Relaxed structures from a DFT study of an adlayer of CH3C on Al/Co-terminated CoAl(110)

They can include metastable forms and reference structures, such as a clean host or a free molecule. Learned potentials proposed many of the starting structures, and made any amorphous part.

A slab (Al32C2Co32H3), relaxed in rev-vdW-DF2 with the first 32 atoms held:
69
Lattice="9.8332 0 0 -3.2777 9.2708 0 0 0 22.5" pbc="T T F"
Al 0 0 6
Co 2.458 0 6
Al 4.917 0 6
Co 7.375 0 6
Co -0.819 2.318 6
Al 1.639 2.318 6
Co 4.097 2.318 6
Al 6.555 2.318 6
Al -1.639 4.635 6
Co 0.819 4.635 6
Al 3.278 4.635 6
Co 5.736 4.635 6
Co -2.458 6.953 6
Al 0 6.953 6
Co 2.458 6.953 6
Al 4.917 6.953 6
Co 0.819 1.159 8.007
Al 3.278 1.159 8.007
Co 5.736 1.159 8.007
Al 8.194 1.159 8.007
Al 0 3.477 8.007
Co 2.458 3.477 8.007
Al 4.917 3.477 8.007
Co 7.375 3.477 8.007
Co -0.819 5.794 8.007
Al 1.639 5.794 8.007
Co 4.097 5.794 8.007
Al 6.555 5.794 8.007
Al -1.639 8.112 8.007
Co 0.819 8.112 8.007
Al 3.278 8.112 8.007
Co 5.736 8.112 8.007
Al 0.004 0.006 10.016
Co 2.451 0 10.002
Al 4.909 0.006 10.02
Co -0.817 2.311 10.002
Al 1.639 2.318 10.023
Co 4.094 2.325 10.002
Al 6.555 2.318 10.008
Al -1.631 4.63 10.021
Co 0.827 4.635 10.002
Al 3.274 4.63 10.017
Co 5.727 4.644 10.01
Co 2.468 6.948 10.009
Al 0 6.953 10.008
Al 4.916 6.953 9.992
Co 7.364 6.958 10.009
Co 4.106 9.263 10.008
Co 5.74 1.188 11.936
Co 7.372 3.445 11.936
Co -0.791 5.808 11.936
Co 0.792 8.098 11.936
Co 0.813 1.148 11.95
Co 2.466 3.487 11.951
Co 4.164 5.888 12.022
Co 5.673 8.021 12.017
Al 3.284 1.154 12.133
Al -0.005 3.48 12.133
Al 6.636 5.737 12.131
Al 3.2 8.167 12.127
Al 8.192 1.131 12.156
Al 4.919 3.5 12.154
Al 1.663 5.804 12.156
Al -1.661 8.101 12.154
C 4.921 6.956 13.297
C 4.911 6.957 14.789
H 4.466 6.039 15.205
H 5.933 7.074 15.189
H 4.328 7.818 15.16

A slab (Al32C4Co32H6), relaxed in rev-vdW-DF2 with the first 32 atoms held:
74
Lattice="9.8332 0 0 -3.2777 9.2708 0 0 0 22.5" pbc="T T F"
Al 0 0 6
Co 2.458 0 6
Al 4.917 0 6
Co 7.375 0 6
Co -0.819 2.318 6
Al 1.639 2.318 6
Co 4.097 2.318 6
Al 6.555 2.318 6
Al -1.639 4.635 6
Co 0.819 4.635 6
Al 3.278 4.635 6
Co 5.736 4.635 6
Co -2.458 6.953 6
Al 0 6.953 6
Co 2.458 6.953 6
Al 4.917 6.953 6
Co 0.819 1.159 8.007
Al 3.278 1.159 8.007
Co 5.736 1.159 8.007
Al 8.194 1.159 8.007
Al 0 3.477 8.007
Co 2.458 3.477 8.007
Al 4.917 3.477 8.007
Co 7.375 3.477 8.007
Co -0.819 5.794 8.007
Al 1.639 5.794 8.007
Co 4.097 5.794 8.007
Al 6.555 5.794 8.007
Al -1.639 8.112 8.007
Co 0.819 8.112 8.007
Al 3.278 8.112 8.007
Co 5.736 8.112 8.007
Co 2.458 0.001 10.015
Co 7.369 0.009 10.017
Co -0.814 2.309 10.018
Al 1.632 2.323 9.987
Co 4.097 2.317 10.015
Al 6.561 2.324 10.007
Co 0.829 4.634 10.018
Al 3.281 4.642 10.008
Co 5.731 4.628 10.002
Al 8.187 4.641 10.022
Al -0.004 6.947 10.008
Al 4.924 6.948 10.022
Co -2.453 6.96 10.002
Co 2.448 6.955 10.018
Al 1.645 9.266 9.987
Al 6.549 9.265 10.007
Co 7.342 3.455 11.946
Co -0.811 5.833 11.947
Co 4.088 5.755 11.947
Co 5.769 8.133 11.947
Co 5.692 1.073 12.019
Co 0.863 1.244 12.019
Co 2.39 3.404 12.024
Co 0.887 8.185 12.024
Al 3.278 1.159 12.073
Al -0.081 3.534 12.122
Al 4.9 3.453 12.146
Al 6.555 5.794 12.122
Al -1.623 8.135 12.146
Al 3.358 8.055 12.122
Al 8.194 1.159 12.167
Al 1.639 5.794 12.167
C 4.906 0.012 13.29
C 1.649 2.305 13.29
C 1.624 2.323 14.784
C 1.652 9.265 14.784
H 0.654 2.724 15.132
H 2.621 8.863 15.133
H 4.844 1.013 15.2
H 1.711 1.305 15.2
H 2.418 2.96 15.207
H 0.856 8.631 15.206

A slab (Al32C4Co32H6), relaxed in rev-vdW-DF2 with the first 32 atoms held:
74
Lattice="9.8332 0 0 -3.2777 9.2708 0 0 0 22.5" pbc="T T F"
Al 0 0 6
Co 2.458 0 6
Al 4.917 0 6
Co 7.375 0 6
Co -0.819 2.318 6
Al 1.639 2.318 6
Co 4.097 2.318 6
Al 6.555 2.318 6
Al -1.639 4.635 6
Co 0.819 4.635 6
Al 3.278 4.635 6
Co 5.736 4.635 6
Co -2.458 6.953 6
Al 0 6.953 6
Co 2.458 6.953 6
Al 4.917 6.953 6
Co 0.819 1.159 8.007
Al 3.278 1.159 8.007
Co 5.736 1.159 8.007
Al 8.194 1.159 8.007
Al 0 3.477 8.007
Co 2.458 3.477 8.007
Al 4.917 3.477 8.007
Co 7.375 3.477 8.007
Co -0.819 5.794 8.007
Al 1.639 5.794 8.007
Co 4.097 5.794 8.007
Al 6.555 5.794 8.007
Al -1.639 8.112 8.007
Co 0.819 8.112 8.007
Al 3.278 8.112 8.007
Co 5.736 8.112 8.007
Al 0 0 9.986
Co 2.447 0.004 10.014
Al 4.917 0 10.011
Co -0.82 2.318 10.019
Al 1.651 2.324 10.015
Co 4.097 2.318 10.006
Al 6.543 2.312 10.015
Al -1.639 4.635 9.986
Co 0.807 4.64 10.015
Al 3.277 4.636 10.011
Co 5.747 4.631 10.014
Al 4.904 6.947 10.014
Co -2.458 6.953 10.015
Al 0.012 6.96 10.014
Co 2.458 6.953 10.006
Co 4.109 9.266 10.015
Co 5.711 1.149 11.947
Co 2.483 3.487 11.947
Co 4.073 5.785 11.946
Co 0.843 8.122 11.946
Co 0.749 1.058 12.02
Co 7.445 3.577 12.02
Co -0.89 5.694 12.019
Co 5.806 8.212 12.019
Al 3.25 1.157 12.148
Al 8.114 1.221 12.125
Al 0.08 3.414 12.125
Al 4.944 3.479 12.148
Al 1.613 5.794 12.145
Al 6.477 5.858 12.119
Al -1.56 8.048 12.119
Al 3.303 8.113 12.145
C 9.832 0 13.304
C -1.638 4.636 13.304
C 8.177 4.645 14.797
C -3.259 9.26 14.797
H 7.37 5.315 15.147
H -2.435 8.611 15.145
H 0.2 0.993 15.214
H 7.973 3.646 15.214
H -0.711 5.031 15.214
H 5.639 8.852 15.216

A slab (Al32C4Co32H6), relaxed in rev-vdW-DF2 with the first 32 atoms held:
74
Lattice="9.8332 0 0 -3.2777 9.2708 0 0 0 22.5" pbc="T T F"
Al 0 0 6
Co 2.458 0 6
Al 4.917 0 6
Co 7.375 0 6
Co -0.819 2.318 6
Al 1.639 2.318 6
Co 4.097 2.318 6
Al 6.555 2.318 6
Al -1.639 4.635 6
Co 0.819 4.635 6
Al 3.278 4.635 6
Co 5.736 4.635 6
Co -2.458 6.953 6
Al 0 6.953 6
Co 2.458 6.953 6
Al 4.917 6.953 6
Co 0.819 1.159 8.007
Al 3.278 1.159 8.007
Co 5.736 1.159 8.007
Al 8.194 1.159 8.007
Al 0 3.477 8.007
Co 2.458 3.477 8.007
Al 4.917 3.477 8.007
Co 7.375 3.477 8.007
Co -0.819 5.794 8.007
Al 1.639 5.794 8.007
Co 4.097 5.794 8.007
Al 6.555 5.794 8.007
Al -1.639 8.112 8.007
Co 0.819 8.112 8.007
Al 3.278 8.112 8.007
Co 5.736 8.112 8.007
Co 2.448 0.002 10.018
Co 7.38 0.007 10.002
Co -0.819 2.318 10.016
Al 1.645 2.313 9.987
Co 4.092 2.326 10.018
Al 6.55 2.312 10.008
Co 0.819 4.635 10.016
Al 3.283 4.641 10.007
Co 5.741 4.627 10.018
Al 8.188 4.64 9.987
Co 2.453 6.946 10.002
Co -2.449 6.951 10.018
Al 0.003 6.96 10.008
Al 4.909 6.959 10.022
Al 1.646 9.265 10.022
Al 6.552 9.264 10.008
Co 5.769 1.18 11.947
Co 4.064 5.773 11.947
Co 0.81 8.073 11.947
Co 5.745 8.151 11.947
Co 0.887 1.231 12.023
Co 2.414 3.391 12.02
Co 7.419 3.563 12.02
Co -0.887 5.722 12.023
Al 3.358 1.102 12.121
Al 8.21 1.182 12.146
Al 0 3.477 12.074
Al 1.623 5.771 12.146
Al 6.474 5.852 12.121
Al 3.278 8.112 12.122
Al 4.916 3.477 12.167
Al -1.639 8.112 12.167
C 1.628 2.329 13.29
C -1.629 4.625 13.29
C 1.653 2.312 14.785
C 8.178 4.643 14.785
H 2.585 1.827 15.13
H 7.241 5.119 15.129
H 0.809 1.744 15.207
H 1.653 3.333 15.202
H 8.189 3.623 15.203
H -0.818 5.222 15.207

A slab (Al32C4Co32H6), relaxed in rev-vdW-DF2 with the first 32 atoms held:
74
Lattice="9.8332 0 0 -3.2777 9.2708 0 0 0 22.5" pbc="T T F"
Al 0 0 6
Co 2.458 0 6
Al 4.917 0 6
Co 7.375 0 6
Co -0.819 2.318 6
Al 1.639 2.318 6
Co 4.097 2.318 6
Al 6.555 2.318 6
Al -1.639 4.635 6
Co 0.819 4.635 6
Al 3.278 4.635 6
Co 5.736 4.635 6
Co -2.458 6.953 6
Al 0 6.953 6
Co 2.458 6.953 6
Al 4.917 6.953 6
Co 0.819 1.159 8.007
Al 3.278 1.159 8.007
Co 5.736 1.159 8.007
Al 8.194 1.159 8.007
Al 0 3.477 8.007
Co 2.458 3.477 8.007
Al 4.917 3.477 8.007
Co 7.375 3.477 8.007
Co -0.819 5.794 8.007
Al 1.639 5.794 8.007
Co 4.097 5.794 8.007
Al 6.555 5.794 8.007
Al -1.639 8.112 8.007
Co 0.819 8.112 8.007
Al 3.278 8.112 8.007
Co 5.736 8.112 8.007
Al 0.004 0.008 10.007
Al 4.909 0.005 10.022
Al 1.647 2.312 10.022
Co 4.102 2.325 10.002
Al 6.551 2.31 10.007
Co 9.004 2.32 10.017
Al -1.632 4.631 9.987
Co 0.814 4.644 10.018
Al 3.273 4.63 10.008
Co 5.736 4.636 10.016
Co 2.463 6.944 10.018
Co -2.459 6.953 10.016
Al 0.005 6.959 10.008
Al 4.91 6.957 9.987
Co -0.825 9.264 10.002
Co 4.107 9.269 10.017
Co 0.81 1.121 11.946
Co 5.745 1.197 11.947
Co 2.492 3.498 11.947
Co 0.785 8.091 11.947
Co 7.441 3.546 12.019
Co -0.865 5.706 12.024
Co 4.143 5.883 12.024
Co 5.67 8.043 12.019
Al 3.278 1.159 12.122
Al 0.081 3.419 12.121
Al 4.933 3.5 12.146
Al 6.555 5.794 12.075
Al -1.656 8.089 12.146
Al 3.196 8.169 12.121
Al 8.194 1.159 12.167
Al 1.639 5.794 12.167
C 8.183 4.638 13.29
C 4.928 6.951 13.29
C -1.621 4.618 14.784
C 4.898 6.971 14.784
H -0.925 3.831 15.129
H 4.206 7.761 15.129
H 7.223 4.369 15.202
H -1.276 5.576 15.207
H 4.551 6.015 15.208
H 5.889 7.218 15.202

A slab (Al32C6Co32H9), relaxed in rev-vdW-DF2 with the first 32 atoms held:
79
Lattice="9.8332 0 0 -3.2777 9.2708 0 0 0 22.5" pbc="T T F"
Al 0 0 6
Co 2.458 0 6
Al 4.917 0 6
Co 7.375 0 6
Co -0.819 2.318 6
Al 1.639 2.318 6
Co 4.097 2.318 6
Al 6.555 2.318 6
Al -1.639 4.635 6
Co 0.819 4.635 6
Al 3.278 4.635 6
Co 5.736 4.635 6
Co -2.458 6.953 6
Al 0 6.953 6
Co 2.458 6.953 6
Al 4.917 6.953 6
Co 0.819 1.159 8.007
Al 3.278 1.159 8.007
Co 5.736 1.159 8.007
Al 8.194 1.159 8.007
Al 0 3.477 8.007
Co 2.458 3.477 8.007
Al 4.917 3.477 8.007
Co 7.375 3.477 8.007
Co -0.819 5.794 8.007
Al 1.639 5.794 8.007
Co 4.097 5.794 8.007
Al 6.555 5.794 8.007
Al -1.639 8.112 8.007
Co 0.819 8.112 8.007
Al 3.278 8.112 8.007
Co 5.736 8.112 8.007
Al 0 -0.001 10.018
Co 2.44 0.005 10.017
Al 4.917 0 10.024
Al 1.643 2.315 9.985
Co 4.087 2.333 10.017
Al 6.55 2.31 10
Co 9.013 2.312 10.024
Al -1.639 4.635 9.984
Co 0.825 4.638 10.024
Al 3.277 4.635 10.019
Co 5.73 4.633 10.024
Co 2.469 6.938 10.016
Co -2.458 6.959 10.023
Al 0.006 6.962 9.998
Al 4.912 6.956 9.985
Co 4.115 9.266 10.017
Co 5.772 1.209 11.944
Co 0.784 8.062 11.943
Co 0.895 1.244 12.024
Co 2.4 3.373 12.03
Co 7.422 3.543 12.027
Co -0.863 5.733 12.019
Co 4.153 5.894 12.024
Co 5.659 8.023 12.029
Al 3.364 1.098 12.124
Al 8.214 1.149 12.143
Al -0.001 3.477 12.077
Al 4.903 3.492 12.144
Al 1.655 5.779 12.143
Al 6.557 5.793 12.078
Al -1.658 8.12 12.144
Al 3.191 8.173 12.122
C 1.634 2.314 13.312
C -1.633 4.64 13.282
C 4.911 6.952 13.312
C 1.657 2.296 14.806
C -1.631 4.644 14.78
C 4.873 6.977 14.806
H 3.948 7.482 15.14
H 2.335 1.496 15.156
H 0.659 2.067 15.22
H 2.015 3.248 15.23
H 7.746 3.733 15.201
H -0.605 4.748 15.172
H 7.638 5.516 15.158
H 4.852 5.959 15.23
H 5.723 7.534 15.234

A slab (Al32C6Co32H9), relaxed in rev-vdW-DF2 with the first 32 atoms held:
79
Lattice="9.8332 0 0 -3.2777 9.2708 0 0 0 22.5" pbc="T T F"
Al 0 0 6
Co 2.458 0 6
Al 4.917 0 6
Co 7.375 0 6
Co -0.819 2.318 6
Al 1.639 2.318 6
Co 4.097 2.318 6
Al 6.555 2.318 6
Al -1.639 4.635 6
Co 0.819 4.635 6
Al 3.278 4.635 6
Co 5.736 4.635 6
Co -2.458 6.953 6
Al 0 6.953 6
Co 2.458 6.953 6
Al 4.917 6.953 6
Co 0.819 1.159 8.007
Al 3.278 1.159 8.007
Co 5.736 1.159 8.007
Al 8.194 1.159 8.007
Al 0 3.477 8.007
Co 2.458 3.477 8.007
Al 4.917 3.477 8.007
Co 7.375 3.477 8.007
Co -0.819 5.794 8.007
Al 1.639 5.794 8.007
Co 4.097 5.794 8.007
Al 6.555 5.794 8.007
Al -1.639 8.112 8.007
Co 0.819 8.112 8.007
Al 3.278 8.112 8.007
Co 5.736 8.112 8.007
Al 0 0 9.986
Co 2.442 0.011 10.019
Al 4.916 0 10.001
Co -0.817 2.319 10.022
Al 1.642 2.315 10.015
Co 4.081 2.329 10.018
Al 6.545 2.303 10.014
Al -1.639 4.636 9.982
Co 0.82 4.633 10.022
Al 3.278 4.636 9.986
Co 5.736 4.637 10.025
Co 2.474 6.943 10.018
Al 0.011 6.968 10.014
Al 4.913 6.955 10.016
Co 7.373 6.952 10.026
Co 4.112 9.259 10.018
Co 5.707 1.115 11.945
Co 0.851 8.154 11.946
Co 0.74 1.048 12.029
Co 2.535 3.585 12.025
Co 7.451 3.581 12.017
Co -0.893 5.686 12.021
Co 4.02 5.682 12.03
Co 5.814 8.22 12.027
Al 3.248 1.18 12.142
Al 8.11 1.221 12.118
Al 0.092 3.412 12.105
Al 5.005 3.415 12.124
Al 1.552 5.854 12.118
Al 6.467 5.857 12.109
Al -1.552 8.05 12.124
Al 3.311 8.09 12.148
C -1.636 4.631 13.308
C 3.274 4.633 13.323
C -3.277 9.267 13.323
C 9.82 0.008 14.815
C -1.616 4.617 14.801
C 3.258 4.644 14.815
H 8.887 0.484 15.169
H 0.833 0.579 15.234
H 3.32 3.622 15.226
H -0.883 3.867 15.151
H 7.239 4.321 15.216
H 2.304 5.076 15.17
H 4.074 5.254 15.236
H -1.321 5.593 15.223
H 6.556 8.256 15.229

A slab (Al32C6Co32H9), relaxed in rev-vdW-DF2 with the first 32 atoms held:
79
Lattice="9.8332 0 0 -3.2777 9.2708 0 0 0 22.5" pbc="T T F"
Al 0 0 6
Co 2.458 0 6
Al 4.917 0 6
Co 7.375 0 6
Co -0.819 2.318 6
Al 1.639 2.318 6
Co 4.097 2.318 6
Al 6.555 2.318 6
Al -1.639 4.635 6
Co 0.819 4.635 6
Al 3.278 4.635 6
Co 5.736 4.635 6
Co -2.458 6.953 6
Al 0 6.953 6
Co 2.458 6.953 6
Al 4.917 6.953 6
Co 0.819 1.159 8.007
Al 3.278 1.159 8.007
Co 5.736 1.159 8.007
Al 8.194 1.159 8.007
Al 0 3.477 8.007
Co 2.458 3.477 8.007
Al 4.917 3.477 8.007
Co 7.375 3.477 8.007
Co -0.819 5.794 8.007
Al 1.639 5.794 8.007
Co 4.097 5.794 8.007
Al 6.555 5.794 8.007
Al -1.639 8.112 8.007
Co 0.819 8.112 8.007
Al 3.278 8.112 8.007
Co 5.736 8.112 8.007
Co 7.365 0.015 10.017
Al 1.639 2.317 9.984
Co 4.103 2.32 10.024
Al 6.555 2.317 10.019
Co 9.008 2.315 10.024
Co 0.82 4.641 10.024
Al 3.284 4.644 9.998
Co 5.747 4.62 10.016
Al 8.19 4.639 9.985
Co -2.44 6.949 10.017
Al -0.001 6.952 10.019
Co 2.44 6.958 10.016
Al 4.917 6.953 10.024
Co -0.82 9.265 10.024
Al 1.643 9.268 9.985
Al 6.55 9.263 10
Co 4.062 5.744 11.943
Co 5.772 8.162 11.944
Co 5.678 1.056 12.029
Co 0.866 1.225 12.028
Co 2.415 3.415 12.019
Co 7.43 3.576 12.024
Co -0.897 5.705 12.03
Co 0.895 8.198 12.024
Al 3.276 1.16 12.078
Al 8.179 1.174 12.144
Al 0.001 3.476 12.077
Al 4.931 3.461 12.143
Al 1.619 5.803 12.143
Al 6.469 5.855 12.123
Al -1.619 8.103 12.144
Al 3.364 8.051 12.123
C 1.642 2.324 13.283
C 8.191 4.631 13.312
C 1.638 9.266 13.312
C 1.644 2.327 14.78
C 8.161 4.65 14.806
C 1.669 9.24 14.806
H 7.202 5.079 15.15
H 2.428 8.511 15.145
H 5.218 0.949 15.233
H 1.029 1.515 15.201
H 2.675 2.222 15.164
H 1.27 3.292 15.167
H 8.221 3.63 15.224
H -0.862 5.265 15.232
H 0.703 8.913 15.227

A slab (Al32C6Co32H9), relaxed in rev-vdW-DF2 with the first 32 atoms held:
79
Lattice="9.8332 0 0 -3.2777 9.2708 0 0 0 22.5" pbc="T T F"
Al 0 0 6
Co 2.458 0 6
Al 4.917 0 6
Co 7.375 0 6
Co -0.819 2.318 6
Al 1.639 2.318 6
Co 4.097 2.318 6
Al 6.555 2.318 6
Al -1.639 4.635 6
Co 0.819 4.635 6
Al 3.278 4.635 6
Co 5.736 4.635 6
Co -2.458 6.953 6
Al 0 6.953 6
Co 2.458 6.953 6
Al 4.917 6.953 6
Co 0.819 1.159 8.007
Al 3.278 1.159 8.007
Co 5.736 1.159 8.007
Al 8.194 1.159 8.007
Al 0 3.477 8.007
Co 2.458 3.477 8.007
Al 4.917 3.477 8.007
Co 7.375 3.477 8.007
Co -0.819 5.794 8.007
Al 1.639 5.794 8.007
Co 4.097 5.794 8.007
Al 6.555 5.794 8.007
Al -1.639 8.112 8.007
Co 0.819 8.112 8.007
Al 3.278 8.112 8.007
Co 5.736 8.112 8.007
Al 0 0 10.001
Al 4.917 -0.001 9.986
Co 7.36 0.012 10.017
Al 1.628 2.303 10.015
Co 4.099 2.317 10.024
Al 6.559 2.316 10.015
Co 8.997 2.329 10.019
Al -1.639 4.636 9.986
Co 0.819 4.638 10.026
Al 3.278 4.635 9.982
Co 5.735 4.634 10.021
Co -2.443 6.943 10.017
Al -0.003 6.956 10.016
Co 2.457 6.951 10.024
Al 4.927 6.968 10.013
Co -0.804 9.259 10.02
Co 0.788 1.116 11.946
Co 5.765 8.155 11.945
Co 5.658 1.052 12.025
Co 2.534 3.584 12.021
Co 7.451 3.588 12.028
Co -0.897 5.684 12.027
Co 4.023 5.69 12.016
Co 0.899 8.224 12.03
Al 3.191 1.222 12.125
Al 8.161 1.179 12.145
Al 0.086 3.416 12.124
Al 5.007 3.414 12.104
Al 1.549 5.859 12.11
Al 6.467 5.854 12.117
Al -1.61 8.088 12.145
Al 3.363 8.051 12.117
C 4.917 0.005 13.323
C -1.638 4.636 13.323
C 3.281 4.637 13.308
C 3.295 4.623 14.801
C 8.179 4.648 14.815
C 1.649 9.266 14.815
H 4.771 1.009 15.222
H 8.043 3.636 15.233
H 2.5 3.985 15.22
H 4.265 4.228 15.156
H -0.735 5.093 15.233
H 7.332 5.266 15.166
H 3.2 5.643 15.213
H 0.885 8.591 15.234
H 2.638 8.928 15.176

A slab (Al32C8Co32H12), relaxed in rev-vdW-DF2 with the first 32 atoms held:
84
Lattice="9.8332 0 0 -3.2777 9.2708 0 0 0 22.5" pbc="T T F"
Al 0 0 6
Co 2.458 0 6
Al 4.917 0 6
Co 7.375 0 6
Co -0.819 2.318 6
Al 1.639 2.318 6
Co 4.097 2.318 6
Al 6.555 2.318 6
Al -1.639 4.635 6
Co 0.819 4.635 6
Al 3.278 4.635 6
Co 5.736 4.635 6
Co -2.458 6.953 6
Al 0 6.953 6
Co 2.458 6.953 6
Al 4.917 6.953 6
Co 0.819 1.159 8.007
Al 3.278 1.159 8.007
Co 5.736 1.159 8.007
Al 8.194 1.159 8.007
Al 0 3.477 8.007
Co 2.458 3.477 8.007
Al 4.917 3.477 8.007
Co 7.375 3.477 8.007
Co -0.819 5.794 8.007
Al 1.639 5.794 8.007
Co 4.097 5.794 8.007
Al 6.555 5.794 8.007
Al -1.639 8.112 8.007
Co 0.819 8.112 8.007
Al 3.278 8.112 8.007
Co 5.736 8.112 8.007
Al -0.001 0.001 10.012
Al 4.915 0.001 9.982
Co 7.378 0.008 10.029
Al 1.638 2.318 9.982
Co 4.1 2.325 10.029
Al 6.554 2.318 10.012
Co 9.007 2.312 10.029
Al -1.64 4.636 9.982
Co 0.823 4.643 10.029
Al 3.276 4.636 10.011
Co 5.73 4.63 10.029
Co 2.452 6.948 10.029
Co -2.455 6.961 10.029
Al -0.001 6.954 10.011
Al 4.915 6.954 9.982
Co -0.826 9.265 10.029
Co 5.679 1.078 12.027
Co 0.877 1.24 12.027
Co 2.402 3.396 12.027
Co 7.432 3.557 12.027
Co -0.876 5.714 12.027
Co 4.154 5.874 12.027
Co 5.679 8.031 12.027
Co 0.876 8.192 12.027
Al 3.277 1.159 12.083
Al 8.196 1.158 12.123
Al -0.001 3.477 12.083
Al 4.918 3.475 12.123
Al 1.64 5.793 12.123
Al 6.555 5.795 12.083
Al -1.637 8.111 12.122
Al 3.277 8.112 12.083
C 4.91 0.004 13.305
C 1.633 2.322 13.305
C 8.188 4.64 13.305
C 4.91 6.957 13.305
C 4.882 0.021 14.803
C 1.606 2.342 14.803
C 8.162 4.659 14.803
C 4.883 6.977 14.803
H 5.795 0.475 15.226
H 4.03 0.631 15.152
H 1.434 1.337 15.225
H 2.535 2.762 15.224
H 0.779 2.986 15.151
H 8.05 3.645 15.225
H -0.769 5.134 15.224
H 7.295 5.248 15.152
H 4.787 5.961 15.224
H 5.777 7.466 15.225
H 4.006 7.551 15.151
H 1.469 8.281 15.223

A slab (Al32C8Co32H12), relaxed in rev-vdW-DF2 with the first 32 atoms held:
84
Lattice="9.8332 0 0 -3.2777 9.2708 0 0 0 22.5" pbc="T T F"
Al 0 0 6
Co 2.458 0 6
Al 4.917 0 6
Co 7.375 0 6
Co -0.819 2.318 6
Al 1.639 2.318 6
Co 4.097 2.318 6
Al 6.555 2.318 6
Al -1.639 4.635 6
Co 0.819 4.635 6
Al 3.278 4.635 6
Co 5.736 4.635 6
Co -2.458 6.953 6
Al 0 6.953 6
Co 2.458 6.953 6
Al 4.917 6.953 6
Co 0.819 1.159 8.007
Al 3.278 1.159 8.007
Co 5.736 1.159 8.007
Al 8.194 1.159 8.007
Al 0 3.477 8.007
Co 2.458 3.477 8.007
Al 4.917 3.477 8.007
Co 7.375 3.477 8.007
Co -0.819 5.794 8.007
Al 1.639 5.794 8.007
Co 4.097 5.794 8.007
Al 6.555 5.794 8.007
Al -1.639 8.112 8.007
Co 0.819 8.112 8.007
Al 3.278 8.112 8.007
Co 5.736 8.112 8.007
Al 0 0 9.984
Co 2.458 0 10.032
Al 4.917 0 9.984
Co 7.375 0 10.029
Co -0.819 2.318 10.029
Al 1.638 2.317 10.008
Co 4.097 2.318 10.032
Al 6.555 2.317 10.008
Al -1.639 4.636 9.984
Co 0.819 4.636 10.029
Al 3.278 4.636 9.984
Co 5.736 4.636 10.032
Co -2.458 6.953 10.032
Al 0 6.953 10.008
Co 2.458 6.953 10.029
Al 4.916 6.953 10.008
Co 0.738 1.045 12.031
Co 5.656 1.044 12.031
Co 2.537 3.588 12.026
Co 7.454 3.588 12.026
Co -0.9 5.68 12.031
Co 4.016 5.681 12.031
Co 0.898 8.223 12.026
Co 5.814 8.223 12.026
Al 3.188 1.222 12.107
Al 8.104 1.223 12.105
Al 0.091 3.413 12.105
Al 5.006 3.413 12.108
Al 1.549 5.859 12.104
Al 6.466 5.858 12.108
Al -1.549 8.049 12.108
Al 3.368 8.049 12.105
C 9.827 -0.001 13.325
C 3.271 4.635 13.325
C 8.195 4.63 13.325
C 1.639 9.266 13.325
C 9.812 0.012 14.819
C -1.622 4.623 14.819
C 3.254 4.647 14.819
C 1.654 9.259 14.819
H 8.825 0.357 15.177
H 0.746 0.684 15.239
H 5.316 0.933 15.238
H 3.354 3.628 15.23
H -0.994 3.787 15.18
H 7.198 4.455 15.226
H 2.281 5.038 15.173
H 4.047 5.287 15.241
H -1.217 5.558 15.239
H 6.682 8.268 15.228
H 2.303 8.439 15.179
H 0.646 9.067 15.227

A slab (Al32C8Co32H12), relaxed in rev-vdW-DF2 with the first 32 atoms held:
84
Lattice="9.8332 0 0 -3.2777 9.2708 0 0 0 22.5" pbc="T T F"
Al 0 0 6
Co 2.458 0 6
Al 4.917 0 6
Co 7.375 0 6
Co -0.819 2.318 6
Al 1.639 2.318 6
Co 4.097 2.318 6
Al 6.555 2.318 6
Al -1.639 4.635 6
Co 0.819 4.635 6
Al 3.278 4.635 6
Co 5.736 4.635 6
Co -2.458 6.953 6
Al 0 6.953 6
Co 2.458 6.953 6
Al 4.917 6.953 6
Co 0.819 1.159 8.007
Al 3.278 1.159 8.007
Co 5.736 1.159 8.007
Al 8.194 1.159 8.007
Al 0 3.477 8.007
Co 2.458 3.477 8.007
Al 4.917 3.477 8.007
Co 7.375 3.477 8.007
Co -0.819 5.794 8.007
Al 1.639 5.794 8.007
Co 4.097 5.794 8.007
Al 6.555 5.794 8.007
Al -1.639 8.112 8.007
Co 0.819 8.112 8.007
Al 3.278 8.112 8.007
Co 5.736 8.112 8.007
Al 0.002 0.002 10.011
Al 4.917 0.001 9.982
Co 7.38 0.006 10.029
Al 1.638 2.317 9.982
Co 4.102 2.325 10.029
Al 6.554 2.315 10.011
Co 9.009 2.311 10.029
Al -1.639 4.636 9.982
Co 0.824 4.642 10.029
Al 3.279 4.638 10.011
Co 5.732 4.629 10.029
Co 2.453 6.947 10.029
Co -2.454 6.96 10.029
Al -0.002 6.951 10.011
Al 4.916 6.952 9.982
Co -0.824 9.264 10.029
Co 5.676 1.075 12.035
Co 0.879 1.244 12.035
Co 2.404 3.401 12.019
Co 7.428 3.553 12.019
Co -0.88 5.71 12.035
Co 4.156 5.879 12.035
Co 5.682 8.036 12.019
Co 0.873 8.189 12.019
Al 3.277 1.159 12.083
Al 8.193 1.16 12.122
Al -0.001 3.477 12.083
Al 4.915 3.477 12.122
Al 1.638 5.795 12.122
Al 6.555 5.794 12.083
Al -1.64 8.113 12.122
Al 3.277 8.113 12.083
C 1.647 2.329 13.305
C 8.187 4.623 13.305
C 4.925 6.964 13.305
C 1.631 9.26 13.305
C 1.665 2.342 14.803
C 8.18 4.601 14.803
C 4.942 6.977 14.803
C 1.625 9.239 14.803
H 5.412 0.845 15.238
H 1.009 1.569 15.238
H 2.692 2.174 15.174
H 1.358 3.329 15.189
H -1.153 3.689 15.173
H 7.146 4.562 15.189
H -1.143 5.477 15.239
H 4.285 6.205 15.238
H 5.968 6.809 15.175
H 4.634 7.965 15.189
H 2.126 8.327 15.174
H 0.592 9.199 15.189
